Relaxed structures: Ir2NiO6

Films of Ir2NiO6 were cut with (001), (100) or (101) faces. Each has the bulk's composition, and bare surfaces. Indices refer to the conventional cell of the ordered crystal (P42/mnm). On the tetragonal axes of the simpler crystal in which Ni and Ir aren't told apart, (001) is of the type {001}, (100) is of the type {100} and (101) is of the type {301}. The in-plane lattice was held at the bulk's, and all atoms relaxed.

The (001) surface of Ir2NiO6 (P42/mnm), 13.9 Å film, spin-polarized, relaxed in PBEsol:
27
Lattice="4.4297 0 0 0 4.4297 0 0 0 25.3462" pbc="T T F"
O 3.332 1.097 5.805
O 1.097 3.332 5.805
Ir 2.215 2.215 6.552
Ni 0 0 7.996
O 1.347 1.347 8.009
O 3.083 3.083 8.009
O 3.568 0.862 9.577
Ir 2.215 2.215 9.624
O 0.862 3.568 9.577
Ir 0 0 11.109
O 1.355 1.355 11.14
O 3.075 3.075 11.14
O 3.573 0.857 12.673
Ni 2.215 2.215 12.673
O 0.857 3.573 12.673
Ir 0 0 14.237
O 1.355 1.355 14.206
O 3.075 3.075 14.206
Ir 2.215 2.215 15.722
O 3.568 0.862 15.769
O 0.862 3.568 15.769
Ni 0 0 17.35
O 1.347 1.347 17.337
O 3.083 3.083 17.337
Ir 2.215 2.215 18.794
O 3.332 1.097 19.541
O 1.097 3.332 19.541

The (001) surface of Ir2NiO6 (P42/mnm), 13.9 Å film, spin-polarized, relaxed in r2SCAN (doubtful):
27
Lattice="4.4562 0 0 0 4.4562 0 0 0 25.3462" pbc="T T F"
O 3.345 1.111 5.777
O 1.111 3.345 5.777
Ir 2.228 2.228 6.521
Ni 0 0 7.993
O 1.366 1.366 7.97
O 3.091 3.091 7.97
O 3.591 0.865 9.544
O 0.865 3.591 9.544
Ir 2.228 2.228 9.615
Ir 0 0 11.102
O 1.357 1.357 11.121
O 3.099 3.099 11.121
O 3.608 0.848 12.673
Ni 2.228 2.228 12.673
O 0.848 3.608 12.673
Ir 0 0 14.244
O 1.357 1.357 14.225
O 3.099 3.099 14.225
Ir 2.228 2.228 15.731
O 3.591 0.865 15.802
O 0.865 3.591 15.802
Ni 0 0 17.353
O 1.366 1.366 17.376
O 3.091 3.091 17.376
Ir 2.228 2.228 18.826
O 3.345 1.111 19.569
O 1.111 3.345 19.569

The (100) surface of Ir2NiO6 (P42/mnm), 8.9 Å film, spin-polarized, relaxed in PBEsol:
36
Lattice="4.4297 0 0 0 9.2473 0 0 0 21.3664" pbc="T T F"
O 2.934 0 6.414
O 2.837 3.098 6.397
O 2.837 6.15 6.397
Ni 2.245 4.624 7.349
Ir 2.303 1.58 7.373
Ir 2.303 7.668 7.373
O 1.333 0 8.107
O 1.281 3.128 8.095
O 1.281 6.119 8.095
O 3.606 1.524 8.735
O 3.606 7.724 8.735
O 3.549 4.624 8.794
Ni 0.094 0 9.569
Ir 0.056 3.09 9.573
Ir 0.056 6.157 9.573
O 0.978 1.552 10.364
O 0.946 4.624 10.426
O 0.978 7.695 10.364
O 3.161 0 10.94
O 3.193 3.071 11.002
O 3.193 6.176 11.002
Ir 2.271 1.534 11.793
Ni 2.309 4.624 11.797
Ir 2.271 7.714 11.793
O 1.334 0 12.572
O 1.392 3.1 12.632
O 1.392 6.147 12.632
O 3.496 1.496 13.271
O 3.548 4.624 13.259
O 3.496 7.752 13.271
Ni 0.03 0 14.017
Ir 0.088 3.044 13.994
Ir 0.088 6.203 13.994
O 0.622 1.526 14.969
O 0.719 4.624 14.952
O 0.622 7.721 14.969

The (100) surface of Ir2NiO6 (P42/mnm), 8.9 Å film, spin-polarized, relaxed in r2SCAN (doubtful):
36
Lattice="4.4562 0 0 0 9.2829 0 0 0 21.3664" pbc="T T F"
O 2.994 0 6.422
O 2.917 3.004 6.36
O 2.917 6.279 6.36
Ni 2.305 4.641 7.29
Ir 2.324 1.563 7.36
Ir 2.324 7.72 7.36
O 1.301 0 8.07
O 1.281 3.104 8.09
O 1.281 6.179 8.09
O 3.607 4.641 8.72
O 3.569 1.542 8.771
O 3.569 7.741 8.771
Ni 0.087 0 9.575
Ir 0.047 3.094 9.559
Ir 0.047 6.189 9.559
O 0.959 1.556 10.395
O 0.934 4.641 10.39
O 0.959 7.726 10.395
O 3.162 0 10.977
O 3.187 3.085 10.972
O 3.187 6.198 10.972
Ir 2.275 1.548 11.808
Ni 2.315 4.641 11.791
Ir 2.275 7.735 11.808
O 1.379 0 12.647
O 1.341 3.099 12.596
O 1.341 6.184 12.596
O 3.509 1.537 13.277
O 3.529 4.641 13.296
O 3.509 7.746 13.277
Ir 0.096 3.079 14.006
Ir 0.096 6.204 14.006
Ni 0.077 0 14.077
O 0.766 4.641 14.944
O 0.689 1.637 15.006
O 0.689 7.646 15.006

The (101) surface of Ir2NiO6 (P42/mnm), 8.0 Å film, spin-polarized, relaxed in PBEsol:
36
Lattice="10.2536 0 0 0 4.4297 0 0 0 19.882" pbc="T T F"
O 4.974 0.422 5.239
O 10.1 1.793 5.239
Ir 0.664 2.329 6.619
O 2.433 2.923 6.569
O 7.56 3.722 6.569
Ir 5.791 4.316 6.619
O 4.996 2.999 7.747
O 10.123 3.646 7.747
O 6.766 0.994 7.928
O 1.64 1.221 7.928
Ni 8.395 0.025 8.001
Ni 3.269 2.19 8.001
O 7.72 3.138 9.239
O 2.593 3.506 9.239
Ir 0.879 0.032 9.263
O 9.407 1.015 9.251
O 4.28 1.2 9.251
Ir 6.006 2.183 9.263
O 1.919 0.923 10.643
O 7.046 1.291 10.643
Ir 8.76 2.247 10.619
O 0.232 3.23 10.631
O 5.359 3.415 10.631
Ir 3.633 4.398 10.619
Ni 1.244 2.24 11.881
Ni 6.37 4.405 11.881
O 2.873 3.209 11.954
O 8 3.436 11.954
O 4.643 0.784 12.135
O 9.77 1.431 12.135
Ir 8.975 0.114 13.263
O 7.206 0.708 13.313
O 2.079 1.507 13.313
Ir 3.849 2.101 13.263
O 4.666 2.637 14.643
O 9.792 4.008 14.643
